Relaxed crystal structures

Cu2HgSiTe2Se2 (Fmm2), relaxed in r2SCANh:
{"group": "Fmm2", "cell": {"a": 8.4, "b": 8.478, "c": 11.313}, "sites": [["Cu", "8b", 0.25, 0.25, 0], ["Hg", "4a", 0, 0, 0.2407], ["Si", "4a", 0, 0, 0.7256], ["Te", "8c", 0, 0.2247, 0.8716], ["Se", "8d", 0.2218, 0, 0.6055]]}

Cu2ZnSiTe2Se2 (Fmm2), relaxed in r2SCAN+rVV10:
{"group": "Fmm2", "cell": {"a": 8.059, "b": 8.185, "c": 11.401}, "sites": [["Cu", "8b", 0.25, 0.25, 0], ["Zn", "4a", 0, 0, 0.2289], ["Si", "4a", 0, 0, 0.7296], ["Te", "8c", 0, 0.2427, 0.8654], ["Se", "8d", 0.2354, 0, 0.6096]]}

Cu2HgSiSe4 (I-42m), relaxed in r2SCAN+rVV10:
{"group": "I-42m", "cell": {"a": 5.73, "c": 10.813}, "sites": [["Cu", "4d", 0, 0.5, 0.25], ["Hg", "2a", 0, 0, 0], ["Si", "2b", 0, 0, 0.5], ["Se", "8i", 0.2784, 0.2784, 0.133]]}
